Relaxed surfaces of LiAg3Ta4O12 (R3)

Miller indices refer to the conventional cell with roughly a = 5.5 Å, c = 27.6 Å. A slab's termination, or an adsorbate's site, needn't be the most stable one. Unless it was free, the lattice is the bulk crystal's, which may come from another functional.

A (10-11) slab (9 Ag, 3 Li, 36 O and 12 Ta atoms), relaxed in r2SCAN with the first 23 atoms held:
60
Lattice="5.4595 0 0 -2.7298 9.3428 0 0 0 28.7006" pbc="T T F"
O 1.181 8.833 11.93
Li 2.73 4.842 12.11
O 0.492 4.217 12.216
O -1.526 8.934 12.52
Ta 2.73 0.954 12.776
O 4.287 2.041 13.082
O 2.391 6.681 13.357
Ag 0 6.837 13.368
O 1.531 2.146 13.694
Ta 0 3.476 13.943
O 3.848 4.545 14.128
O 0.346 9.279 14.536
Ag 2.73 9.33 14.54
O 1.12 4.688 14.968
Ta 2.73 5.92 15.124
O -1.164 7.04 15.452
O -0.358 2.488 15.695
Ag 2.73 2.539 15.702
O 1.503 7.139 16.031
Ta 0 8.528 16.276
O 1.181 0.287 16.59
Li 0 5.64 16.771
O 3.221 5.015 16.877
O 2.202 8.713 7.045
O 3.303 3.711 7.777
Ag 0.71 7.426 7.757
Li -0.299 4.102 7.908
O 1.646 1.335 8.207
Ta 0.12 0.304 8.475
Ag 2.794 5.915 8.551
O -0.34 5.901 8.712
O 4.266 1.456 9.065
Ta 2.692 2.799 9.232
O 1.007 3.728 9.483
O -2.309 8.392 9.84
O 3.811 3.955 10.41
Ta -0.049 5.2 10.492
O 1.609 6.243 10.787
O 2.369 1.705 11.079
Ag 0.04 1.838 11.081
O -1.213 6.382 11.44
Ta 2.683 7.736 11.63
O 3.945 0.36 17.17
Ta -0.039 1.699 17.387
O 1.518 2.835 17.826
Ag 2.665 7.547 17.993
O -0.4 7.513 18.052
O 4.27 2.864 18.391
Ta 2.784 4.095 18.619
O 1.317 5.52 18.833
O 0.247 0.482 19.162
O -1.35 5.369 19.593
Ta -0.018 6.642 19.617
O 2.412 3.499 20.426
O 1.478 7.605 20.593
Ta 2.841 8.854 20.71
O -1.069 7.856 20.887
Ag 3.783 2.153 21.272
Ag 1.05 2.321 21.376
O 5.222 0.774 22.071

A (10-11) slab (9 Ag, 3 Li, 36 O and 12 Ta atoms), relaxed in r2SCAN with the first 23 atoms held:
60
Lattice="5.4595 0 0 -2.7298 9.3428 0 0 0 28.6056" pbc="T T F"
O 1.558 1.243 11.835
O -0.339 5.884 12.11
Ag 2.73 6.04 12.121
O 4.26 1.348 12.447
Ta 2.73 2.679 12.696
O 1.118 3.747 12.881
O -2.384 8.481 13.288
Ag 0 8.532 13.293
O 3.85 3.891 13.72
Ta 0 5.122 13.877
O 1.566 6.242 14.205
O 2.371 1.69 14.448
Ag 0 1.742 14.455
O -1.227 6.341 14.784
Ta 2.73 7.731 15.029
O 1.181 8.833 15.343
Li 2.73 4.842 15.524
O 0.492 4.217 15.63
O -1.526 8.934 15.933
Ta 2.73 0.954 16.189
O 4.287 2.041 16.495
O 2.391 6.681 16.771
Ag 0 6.837 16.781
O 0.585 1.24 7.01
Ag 0.069 5.487 7.45
O 2.31 5.351 7.607
Ag -0.728 9.217 7.679
O 3.742 3.003 8.174
Ag 2.671 7.575 8.396
Ta -0.14 2.054 8.474
O 0.351 7.711 8.604
O 1.068 3.221 9.231
Ta 2.739 4.474 9.179
O -1.105 5.458 9.536
O 5.007 0.753 9.763
O 1.511 5.638 10.197
Ta 0.021 7.029 10.36
O -1.605 8.032 10.664
O 3.198 3.472 11.036
Li 0.12 4.219 10.965
O 1.172 8.175 11.327
Ta 0.044 0.151 11.561
O 1.526 2.1 17.142
Ta 0.014 3.399 17.282
O 3.88 4.564 17.518
Ag -2.618 9.135 17.941
O 0.48 9.285 17.972
O 1.059 4.68 18.39
Ta 2.698 5.735 18.589
O -1.174 7.051 18.992
O -0.38 2.446 19.105
Ta 0.118 8.416 19.534
O 1.45 7.07 19.58
Li -0.263 5.291 19.747
O 1.223 0.123 20.113
O 3.314 4.898 20.149
Ta -0.122 1.348 20.556
O 3.801 0.248 20.822
Ag 2.047 3.585 21.154
O 0.485 2.385 21.912

A (01-12) slab (18 Ag, 6 Li, 72 O and 24 Ta atoms), relaxed in r2SCAN with the first 48 atoms held:
120
Lattice="9.7335 0 0 0 10.919 0 0 0 28.3345" pbc="T T F"
Ag 6.658 0 11.938
O 6.616 2.384 11.909
O 1.752 4.968 11.923
Ag 6.658 5.46 11.938
O 6.616 7.844 11.909
O 1.752 10.427 11.923
Li 2.351 2.73 12.13
Li 2.351 8.189 12.13
O 4.022 1.227 12.198
O 8.959 3.929 12.229
O 4.022 6.686 12.198
O 8.959 9.388 12.229
Ta 0.274 0 13.084
Ta 5.124 2.73 13.079
Ta 0.274 5.46 13.084
Ta 5.124 8.189 13.079
O 1.124 1.612 13.758
O 1.124 7.071 13.758
O 5.941 4.279 13.882
O 5.941 9.738 13.882
O 8.301 0.358 14.15
O 3.369 3.069 14.105
O 8.301 5.818 14.15
O 3.369 8.528 14.105
Ag 3.5 0 14.189
Ag 8.343 2.73 14.18
Ag 3.5 5.46 14.189
Ag 8.343 8.189 14.18
O 5.747 1.526 14.448
O 5.747 6.986 14.448
O 0.848 4.34 14.564
O 0.848 9.799 14.564
Ta 6.822 0 15.325
Ta 1.854 2.73 15.291
Ta 6.822 5.46 15.325
Ta 1.854 8.189 15.291
O 2.681 1.164 16.116
O 7.629 3.902 16.115
O 2.681 6.623 16.116
O 7.629 9.361 16.115
O 0.221 2.238 16.397
Ag 5.127 2.73 16.411
O 5.085 5.114 16.383
O 0.221 7.698 16.397
Ag 5.127 8.189 16.411
O 5.085 10.573 16.383
Li 0.82 0 16.603
Li 0.82 5.46 16.603
Li 4.375 1.033 6.998
O 6.047 0.181 7.172
Ag 8.629 3.32 7.293
O 6.945 4.753 7.27
O 0.68 2.058 7.607
O 0.974 7.143 7.729
O 3.499 2.417 7.851
Li 3.383 5.938 7.93
O 3.559 7.845 8.002
Ta 1.936 2.774 8.793
Ag 0.059 5.471 8.813
Ta 6.529 0.192 8.897
Ta 6.618 5.483 8.894
Ta 1.934 8.196 8.858
Ag 0.183 0.16 8.958
Ag 5.267 8.405 9.135
O 7.719 1.601 9.248
O 2.475 4.632 9.211
O 7.709 6.933 9.307
O 2.5 10.109 9.257
Ag 5.061 2.93 9.448
O 4.797 5.793 9.407
O 0.08 8.864 9.709
O 7.134 9.516 9.735
O 4.922 0.547 9.759
O 0.078 3.401 9.786
O 7.102 4.133 10.062
O 2.278 1.727 10.309
O 2.292 7.162 10.383
Ta 8.448 8.187 10.818
Ta 8.449 2.709 10.875
Ta 3.297 5.464 10.885
Ta 3.292 10.889 10.863
O 9.208 1.143 11.578
O 4.233 3.926 11.565
O 9.221 6.654 11.585
O 4.219 9.366 11.576
O 2.505 3.983 16.664
O 7.417 6.673 16.728
O 2.426 9.431 16.653
O 7.439 1.158 16.75
Ta 8.387 2.702 17.549
Ta 8.426 8.15 17.511
Ta 3.572 10.767 17.536
Ta 3.604 5.375 17.589
O 9.397 4.366 18.092
O 9.409 9.819 18.145
O 4.456 1.462 18.305
O 4.412 6.986 18.401
O 1.949 0.463 18.58
O 6.817 3.129 18.607
O 1.941 5.846 18.666
O 6.874 8.76 18.693
O 4.219 9.652 18.83
O 4.323 4.299 18.949
Ag 6.899 0.069 19.098
O 9.073 1.687 19.118
O 9.055 7.168 19.075
Ta 0.361 0.115 19.403
Ta 0.269 5.567 19.389
Ag 6.828 4.976 19.62
Ta 4.965 2.548 19.725
Ta 5.36 8.025 19.698
O 6.279 6.705 20.523
O 6.199 1.549 20.732
O 3.59 2.462 20.903
Ag 1.889 3.566 21.118
O 0.294 4.898 21.065
O 0.658 10.371 21.057
O 4.536 8.698 21.283
Ag 2.571 9.502 21.255
Ag 5.283 10.676 21.361

A (1 0 -1 10) slab (15 Ag, 5 Li, 60 O and 20 Ta atoms), relaxed in r2SCAN with the first 34 atoms held:
100
Lattice="5.4595 0 0 0 18.2535 0 0 0 26.8269" pbc="T T F"
O 3.85 6.084 11.244
Ta 2.73 4.52 11.513
Ta 0 13.638 11.529
Li 2.73 8.077 11.674
O 1.558 2.938 12.059
O 4.296 12.049 12.139
O 0.492 7.756 12.221
Ag 0 16.905 12.185
O 3.075 16.869 12.221
O 4.26 3.474 12.373
O 1.503 12.557 12.436
Ta 0 2.005 12.695
Ta 2.73 11.078 12.786
O 3.848 9.431 13.199
O 1.181 0.415 13.272
Ag 2.73 14.405 13.34
O 2.371 5.227 13.397
Ag 0 5.265 13.362
O 5.12 14.297 13.453
O 3.933 0.932 13.574
O 1.12 10.166 13.629
Ta 0 8.602 13.899
Ta 2.73 17.72 13.914
Li 0 12.159 14.059
O 4.287 7.02 14.445
O 1.566 16.132 14.525
O 0.346 2.698 14.606
Ag 2.73 2.734 14.57
O 3.221 11.839 14.606
O 1.531 7.556 14.758
O 4.233 16.639 14.821
Ta 2.73 6.087 15.08
Ta 0 15.16 15.172
O 1.118 13.513 15.585
O 0.186 12.523 6.772
O 2.888 3.757 6.965
Ag 3.242 5.935 7.253
O 3.074 8.101 7.424
Ag 1.536 13.955 7.422
O 4.135 1.175 8.088
Ta 2.883 2.588 8.299
O 1.171 10.143 8.279
Ta 5.45 11.544 8.281
O 3.724 10.861 8.42
O 1.164 1.905 8.638
O 2.546 15.29 8.566
O 5.1 5.991 8.777
Ta 2.766 9.062 8.87
Ta 5.44 0.364 9.33
Li 5.363 4.3 9.545
O 4.337 17.122 9.635
O 3.398 3.597 9.805
O 1.646 7.848 9.828
Ag 2.751 12.521 9.83
O 0.313 12.653 9.82
O 1.576 17.647 9.758
O 4.321 8.508 9.956
Ta 2.759 16.021 10.192
Ta 5.442 6.934 10.288
O 1.142 5.24 10.776
O 3.898 14.521 10.831
O 5.01 1.22 10.895
O 2.401 10.303 11.044
Ag 0.058 10.159 11.084
O 1.175 15.09 11.052
Ag 2.624 1.027 11.161
O 3.902 4.557 15.638
Ag 2.651 9.395 15.647
Ag 0.043 0.36 15.708
O 2.378 0.122 15.761
O 5.004 9.256 15.799
O 1.219 5.114 15.965
O 3.87 14.246 16.03
Ta 0.005 3.691 16.385
Ta 2.735 12.769 16.363
Li 2.622 16.553 16.472
O 4.321 1.965 16.835
O 3.182 6.991 16.938
O 1.554 10.943 16.964
O 0.541 16.004 16.955
O 1.531 2.537 17.05
O 4.316 11.586 17.134
Ta 5.392 10.094 17.358
Ta 2.728 1.244 17.679
O 3.604 17.582 18.04
O 5.184 4.195 18.199
Ag 0.12 6.344 18.162
O 2.399 13.163 18.192
O 0.966 8.491 18.307
Ta 5.373 17.068 18.397
O 0.991 0.324 18.521
Ta 2.756 7.853 18.492
O 3.957 9.348 18.728
Li 5.158 2.283 18.793
O 3.244 2.058 19.239
Ag 2.858 11.295 19.233
Ag 2.982 4.338 19.286
Ag 1.247 14.491 19.252
O 2.845 6.557 19.733
O 0.018 16.061 19.9
